Relaxed structures from a DFT study of CH2C(C)CH2 adsorbed on N-terminated ε-TaN(10-11)

They can include metastable forms and reference structures, such as a clean host or a free molecule. Learned potentials proposed many of the starting structures, and made any amorphous part.

A slab (C4H4N48Ta48), relaxed in rev-vdW-DF2 with the first 56 atoms held:
104
Lattice="10.7408 0 0 0 10.4199 0 0 0 25" pbc="T T F"
N 3.712 1.023 6
N 9.083 3.628 6
N 3.712 6.233 6
N 9.083 8.838 6
Ta 5.541 0 6.553
Ta 0.17 2.605 6.553
Ta 5.541 5.21 6.553
Ta 0.17 7.815 6.553
Ta 2.224 0 6.961
N 7.594 0.559 6.961
Ta 7.594 2.605 6.961
N 2.224 3.164 6.961
Ta 2.224 5.21 6.961
N 7.594 5.769 6.961
Ta 7.594 7.815 6.961
N 2.224 8.374 6.961
Ta 9.648 0 7.369
Ta 4.277 2.605 7.369
Ta 9.648 5.21 7.369
Ta 4.277 7.815 7.369
N 0.735 1.023 7.922
N 6.106 3.628 7.922
N 0.735 6.233 7.922
N 6.106 8.838 7.922
N 5.292 1.023 8.447
N 10.662 3.628 8.447
N 5.292 6.233 8.447
N 10.662 8.838 8.447
Ta 7.12 0 9
Ta 1.75 2.605 9
Ta 7.12 5.21 9
Ta 1.75 7.815 9
Ta 3.803 0 9.408
N 9.174 0.559 9.408
Ta 9.174 2.605 9.408
N 3.803 3.164 9.408
Ta 3.803 5.21 9.408
N 9.174 5.769 9.408
Ta 9.174 7.815 9.408
N 3.803 8.374 9.408
Ta 0.486 0 9.816
Ta 5.857 2.605 9.816
Ta 0.486 5.21 9.816
Ta 5.857 7.815 9.816
N 2.315 1.023 10.369
N 7.685 3.628 10.369
N 2.315 6.233 10.369
N 7.685 8.838 10.369
N 6.872 1.023 10.894
N 1.501 3.628 10.894
N 6.872 6.233 10.894
N 1.501 8.838 10.894
Ta 8.7 0 11.447
Ta 3.33 2.605 11.447
Ta 8.7 5.21 11.447
Ta 3.33 7.815 11.447
Ta 0.011 2.606 11.843
N 0.012 5.77 11.845
Ta 0.021 7.811 11.85
Ta 5.394 10.397 11.845
N 0.027 0.569 11.867
N 5.376 3.159 11.859
Ta 5.38 5.202 11.863
N 5.377 8.355 11.861
Ta 2.092 0.007 12.284
Ta 7.433 2.601 12.257
Ta 2.07 5.218 12.27
Ta 7.433 7.807 12.261
N 3.919 1.016 12.819
N 9.265 3.629 12.787
N 3.885 6.231 12.811
N 9.274 8.843 12.795
N 8.43 1.004 13.331
N 3.004 3.593 13.287
N 8.419 6.216 13.329
N 3.055 8.808 13.382
Ta 10.378 0.051 13.937
Ta 4.978 2.576 13.921
Ta 10.345 5.229 13.926
Ta 4.965 7.767 13.94
Ta 6.891 10.365 14.216
N 1.659 0.627 14.321
N 6.977 3.206 14.308
Ta 6.858 5.221 14.255
N 1.629 5.796 14.323
Ta 1.474 7.805 14.258
N 6.994 8.344 14.323
Ta 1.56 2.646 14.546
Ta 9.067 2.666 14.594
Ta 9.099 7.858 14.586
Ta 3.726 0.004 14.721
Ta 3.654 5.062 14.685
N 5.464 0.938 15.073
N 10.631 3.661 15.171
N 5.336 6.103 15.162
N 0.002 8.802 15.157
C 3.508 3.175 15.712
C 2.955 2.159 16.588
C 3.426 0.768 16.828
C 1.599 2.431 16.904
H 1.314 3.466 17.091
H 4.433 0.727 17.26
H 0.998 1.669 17.406
H 2.714 0.23 17.467

A slab (C4H4N48Ta48), relaxed in rev-vdW-DF2 with the first 56 atoms held:
104
Lattice="10.7408 0 0 0 10.4199 0 0 0 25" pbc="T T F"
N 3.712 1.023 6
N 9.083 3.628 6
N 3.712 6.233 6
N 9.083 8.838 6
Ta 5.541 0 6.553
Ta 0.17 2.605 6.553
Ta 5.541 5.21 6.553
Ta 0.17 7.815 6.553
Ta 2.224 0 6.961
N 7.594 0.559 6.961
Ta 7.594 2.605 6.961
N 2.224 3.164 6.961
Ta 2.224 5.21 6.961
N 7.594 5.769 6.961
Ta 7.594 7.815 6.961
N 2.224 8.374 6.961
Ta 9.648 0 7.369
Ta 4.277 2.605 7.369
Ta 9.648 5.21 7.369
Ta 4.277 7.815 7.369
N 0.735 1.023 7.922
N 6.106 3.628 7.922
N 0.735 6.233 7.922
N 6.106 8.838 7.922
N 5.292 1.023 8.447
N 10.662 3.628 8.447
N 5.292 6.233 8.447
N 10.662 8.838 8.447
Ta 7.12 0 9
Ta 1.75 2.605 9
Ta 7.12 5.21 9
Ta 1.75 7.815 9
Ta 3.803 0 9.408
N 9.174 0.559 9.408
Ta 9.174 2.605 9.408
N 3.803 3.164 9.408
Ta 3.803 5.21 9.408
N 9.174 5.769 9.408
Ta 9.174 7.815 9.408
N 3.803 8.374 9.408
Ta 0.486 0 9.816
Ta 5.857 2.605 9.816
Ta 0.486 5.21 9.816
Ta 5.857 7.815 9.816
N 2.315 1.023 10.369
N 7.685 3.628 10.369
N 2.315 6.233 10.369
N 7.685 8.838 10.369
N 6.872 1.023 10.894
N 1.501 3.628 10.894
N 6.872 6.233 10.894
N 1.501 8.838 10.894
Ta 8.7 0 11.447
Ta 3.33 2.605 11.447
Ta 8.7 5.21 11.447
Ta 3.33 7.815 11.447
Ta -0.001 7.817 11.826
N 5.384 8.379 11.806
N 0.012 0.551 11.854
Ta 0.023 2.592 11.851
N 5.382 3.164 11.858
Ta 5.392 5.206 11.862
N 0.013 5.777 11.854
Ta 5.391 10.408 11.852
Ta 7.444 2.602 12.258
Ta 2.079 5.216 12.268
Ta 7.435 7.809 12.256
Ta 2.054 10.413 12.28
N 3.895 1.018 12.795
N 9.278 3.624 12.784
N 3.917 6.241 12.835
N 9.264 8.835 12.789
N 8.417 1.005 13.333
N 8.404 6.192 13.343
N 3.035 3.597 13.35
N 3.033 8.788 13.418
Ta 10.346 0.016 13.934
Ta 4.98 2.62 13.932
Ta 10.339 5.237 13.926
Ta 5.032 7.853 13.898
Ta 6.875 0.003 14.259
N 1.631 0.593 14.337
Ta 1.485 2.605 14.283
N 7.009 3.199 14.312
Ta 6.866 5.202 14.284
N 1.603 5.815 14.272
N 7.01 8.398 14.323
Ta 1.464 7.801 14.399
Ta 3.731 0.047 14.582
Ta 9.095 2.654 14.591
Ta 9.086 7.852 14.593
Ta 3.681 5.156 14.666
N 5.388 0.977 15.161
N 10.736 3.607 15.16
N 10.663 8.836 15.196
N 5.455 6.154 15.367
C 4.491 7.093 15.774
C 3.351 6.731 16.551
C 2.268 7.733 16.558
C 3.196 5.36 16.927
H 2.629 8.721 16.89
H 4.103 4.83 17.246
H 1.403 7.455 17.176
H 2.276 5.044 17.419

A slab (C4H4N48Ta48), relaxed in rev-vdW-DF2 with the first 56 atoms held:
104
Lattice="10.7408 0 0 0 10.4199 0 0 0 25" pbc="T T F"
N 3.712 1.023 6
N 9.083 3.628 6
N 3.712 6.233 6
N 9.083 8.838 6
Ta 5.541 0 6.553
Ta 0.17 2.605 6.553
Ta 5.541 5.21 6.553
Ta 0.17 7.815 6.553
Ta 2.224 0 6.961
N 7.594 0.559 6.961
Ta 7.594 2.605 6.961
N 2.224 3.164 6.961
Ta 2.224 5.21 6.961
N 7.594 5.769 6.961
Ta 7.594 7.815 6.961
N 2.224 8.374 6.961
Ta 9.648 0 7.369
Ta 4.277 2.605 7.369
Ta 9.648 5.21 7.369
Ta 4.277 7.815 7.369
N 0.735 1.023 7.922
N 6.106 3.628 7.922
N 0.735 6.233 7.922
N 6.106 8.838 7.922
N 5.292 1.023 8.447
N 10.662 3.628 8.447
N 5.292 6.233 8.447
N 10.662 8.838 8.447
Ta 7.12 0 9
Ta 1.75 2.605 9
Ta 7.12 5.21 9
Ta 1.75 7.815 9
Ta 3.803 0 9.408
N 9.174 0.559 9.408
Ta 9.174 2.605 9.408
N 3.803 3.164 9.408
Ta 3.803 5.21 9.408
N 9.174 5.769 9.408
Ta 9.174 7.815 9.408
N 3.803 8.374 9.408
Ta 0.486 0 9.816
Ta 5.857 2.605 9.816
Ta 0.486 5.21 9.816
Ta 5.857 7.815 9.816
N 2.315 1.023 10.369
N 7.685 3.628 10.369
N 2.315 6.233 10.369
N 7.685 8.838 10.369
N 6.872 1.023 10.894
N 1.501 3.628 10.894
N 6.872 6.233 10.894
N 1.501 8.838 10.894
Ta 8.7 0 11.447
Ta 3.33 2.605 11.447
Ta 8.7 5.21 11.447
Ta 3.33 7.815 11.447
Ta 5.393 5.192 11.848
Ta 0.01 7.811 11.842
N 0.007 0.556 11.855
Ta 0.019 2.598 11.85
N 5.377 3.151 11.863
N 0.024 5.773 11.861
N 5.38 8.364 11.864
Ta 5.386 10.409 11.864
Ta 2.065 0.023 12.252
Ta 7.432 2.598 12.265
Ta 2.091 5.207 12.277
Ta 7.436 7.808 12.268
N 3.892 1.022 12.81
N 9.27 3.629 12.798
N 3.916 6.234 12.826
N 9.277 8.835 12.8
N 3.039 8.857 13.238
N 8.415 1.001 13.331
N 8.421 6.208 13.337
N 3.054 3.604 13.393
Ta 10.35 0.01 13.94
Ta 4.967 2.562 13.944
Ta 10.36 5.253 13.929
Ta 4.956 7.793 13.945
Ta 6.873 5.157 14.231
N 1.623 0.588 14.316
Ta 1.477 2.599 14.258
N 6.993 3.136 14.326
N 1.627 5.85 14.271
Ta 1.588 7.859 14.345
N 6.985 8.405 14.315
Ta 6.863 10.417 14.263
Ta 9.1 2.633 14.59
Ta 9.114 7.852 14.607
Ta 3.633 10.316 14.66
Ta 3.688 5.246 14.755
N 5.434 6.137 15.095
N 5.327 0.886 15.16
N 0.001 3.593 15.151
N 0.002 8.8 15.165
C 3.434 8.261 15.579
C 3.196 6.044 16.798
C 3.633 7.499 16.839
H 2.106 5.957 16.968
H 3.701 5.469 17.595
C 4.261 8.048 17.903
H 4.632 9.075 17.871
H 4.435 7.478 18.817

A slab (C4H4N48Ta48), relaxed in rev-vdW-DF2 with the first 56 atoms held:
104
Lattice="10.7408 0 0 0 10.4199 0 0 0 25" pbc="T T F"
N 3.712 1.023 6
N 9.083 3.628 6
N 3.712 6.233 6
N 9.083 8.838 6
Ta 5.541 0 6.553
Ta 0.17 2.605 6.553
Ta 5.541 5.21 6.553
Ta 0.17 7.815 6.553
Ta 2.224 0 6.961
N 7.594 0.559 6.961
Ta 7.594 2.605 6.961
N 2.224 3.164 6.961
Ta 2.224 5.21 6.961
N 7.594 5.769 6.961
Ta 7.594 7.815 6.961
N 2.224 8.374 6.961
Ta 9.648 0 7.369
Ta 4.277 2.605 7.369
Ta 9.648 5.21 7.369
Ta 4.277 7.815 7.369
N 0.735 1.023 7.922
N 6.106 3.628 7.922
N 0.735 6.233 7.922
N 6.106 8.838 7.922
N 5.292 1.023 8.447
N 10.662 3.628 8.447
N 5.292 6.233 8.447
N 10.662 8.838 8.447
Ta 7.12 0 9
Ta 1.75 2.605 9
Ta 7.12 5.21 9
Ta 1.75 7.815 9
Ta 3.803 0 9.408
N 9.174 0.559 9.408
Ta 9.174 2.605 9.408
N 3.803 3.164 9.408
Ta 3.803 5.21 9.408
N 9.174 5.769 9.408
Ta 9.174 7.815 9.408
N 3.803 8.374 9.408
Ta 0.486 0 9.816
Ta 5.857 2.605 9.816
Ta 0.486 5.21 9.816
Ta 5.857 7.815 9.816
N 2.315 1.023 10.369
N 7.685 3.628 10.369
N 2.315 6.233 10.369
N 7.685 8.838 10.369
N 6.872 1.023 10.894
N 1.501 3.628 10.894
N 6.872 6.233 10.894
N 1.501 8.838 10.894
Ta 8.7 0 11.447
Ta 3.33 2.605 11.447
Ta 8.7 5.21 11.447
Ta 3.33 7.815 11.447
Ta 5.388 0 11.846
Ta 5.388 5.206 11.843
N 5.384 8.378 11.845
N 0.012 0.538 11.856
Ta 0.027 2.581 11.851
N 5.387 3.171 11.864
N 0.005 5.764 11.867
Ta 0.011 7.802 11.856
Ta 7.445 2.608 12.275
Ta 2.054 5.205 12.269
Ta 7.443 7.825 12.264
Ta 2.068 10.409 12.256
N 3.901 1.028 12.791
N 9.292 3.613 12.821
N 3.904 6.23 12.79
N 9.252 8.834 12.807
N 8.424 0.996 13.327
N 3.057 3.61 13.334
N 8.36 6.213 13.319
N 3.051 8.817 13.329
Ta 4.994 2.656 13.936
Ta 4.987 7.831 13.929
Ta 10.349 10.384 13.917
Ta 10.313 5.168 13.979
Ta 1.529 2.55 14.243
Ta 1.489 7.814 14.246
Ta 6.84 0.025 14.26
N 1.633 0.538 14.312
N 1.61 5.793 14.323
N 6.971 8.444 14.283
N 7.047 3.191 14.362
Ta 3.723 0.04 14.586
Ta 9.12 2.546 14.608
Ta 6.957 5.206 14.578
Ta 3.716 5.272 14.6
Ta 8.967 7.778 14.742
N 0.057 3.454 15.144
N 10.725 8.734 15.121
N 5.355 0.996 15.161
N 5.289 6.256 15.176
C 9.169 5.709 15.618
C 8.287 6.157 16.61
C 7.169 5.234 16.841
C 8.373 7.585 16.929
H 7.524 4.242 17.152
H 6.333 5.597 17.444
H 9.325 7.886 17.384
H 7.503 8.021 17.43

A slab (C4H4N48Ta48), relaxed in rev-vdW-DF2 with the first 56 atoms held:
104
Lattice="10.7408 0 0 0 10.4199 0 0 0 25" pbc="T T F"
N 3.712 1.023 6
N 9.083 3.628 6
N 3.712 6.233 6
N 9.083 8.838 6
Ta 5.541 0 6.553
Ta 0.17 2.605 6.553
Ta 5.541 5.21 6.553
Ta 0.17 7.815 6.553
Ta 2.224 0 6.961
N 7.594 0.559 6.961
Ta 7.594 2.605 6.961
N 2.224 3.164 6.961
Ta 2.224 5.21 6.961
N 7.594 5.769 6.961
Ta 7.594 7.815 6.961
N 2.224 8.374 6.961
Ta 9.648 0 7.369
Ta 4.277 2.605 7.369
Ta 9.648 5.21 7.369
Ta 4.277 7.815 7.369
N 0.735 1.023 7.922
N 6.106 3.628 7.922
N 0.735 6.233 7.922
N 6.106 8.838 7.922
N 5.292 1.023 8.447
N 10.662 3.628 8.447
N 5.292 6.233 8.447
N 10.662 8.838 8.447
Ta 7.12 0 9
Ta 1.75 2.605 9
Ta 7.12 5.21 9
Ta 1.75 7.815 9
Ta 3.803 0 9.408
N 9.174 0.559 9.408
Ta 9.174 2.605 9.408
N 3.803 3.164 9.408
Ta 3.803 5.21 9.408
N 9.174 5.769 9.408
Ta 9.174 7.815 9.408
N 3.803 8.374 9.408
Ta 0.486 0 9.816
Ta 5.857 2.605 9.816
Ta 0.486 5.21 9.816
Ta 5.857 7.815 9.816
N 2.315 1.023 10.369
N 7.685 3.628 10.369
N 2.315 6.233 10.369
N 7.685 8.838 10.369
N 6.872 1.023 10.894
N 1.501 3.628 10.894
N 6.872 6.233 10.894
N 1.501 8.838 10.894
Ta 8.7 0 11.447
Ta 3.33 2.605 11.447
Ta 8.7 5.21 11.447
Ta 3.33 7.815 11.447
Ta 0.008 2.603 11.848
N 5.384 3.162 11.843
Ta 0.021 7.804 11.847
N 0.016 0.563 11.857
Ta 5.381 5.21 11.865
N 0.013 5.763 11.858
N 5.378 8.362 11.875
Ta 5.399 10.406 11.879
Ta 2.081 0.005 12.275
Ta 7.437 2.602 12.264
Ta 2.071 5.228 12.262
Ta 7.433 7.804 12.263
N 3.911 1.023 12.836
N 9.269 3.629 12.798
N 3.889 6.239 12.822
N 9.271 8.832 12.789
N 8.426 0.99 13.339
N 3.03 3.619 13.26
N 8.418 6.217 13.327
N 3.049 8.827 13.379
Ta 10.341 0.028 13.926
Ta 4.971 2.618 13.859
Ta 10.347 5.219 13.941
Ta 4.954 7.786 13.956
N 1.615 0.63 14.298
Ta 1.535 2.643 14.345
N 6.976 3.196 14.316
Ta 6.869 5.215 14.264
N 1.627 5.787 14.322
Ta 1.482 7.802 14.268
N 6.99 8.353 14.328
Ta 6.928 10.362 14.259
Ta 9.096 2.639 14.602
Ta 9.093 7.851 14.589
Ta 3.646 0.028 14.681
Ta 3.653 5.079 14.683
N 5.47 1.009 15.24
N 10.726 3.593 15.179
N 5.337 6.099 15.165
N 0.009 8.797 15.151
C 3.45 3.136 15.691
C 3.811 2.018 16.497
C 5.307 1.674 16.561
H 5.948 2.567 16.65
C 3.014 0.894 16.868
H 1.924 0.983 16.899
H 5.535 0.978 17.385
H 3.439 0.224 17.623
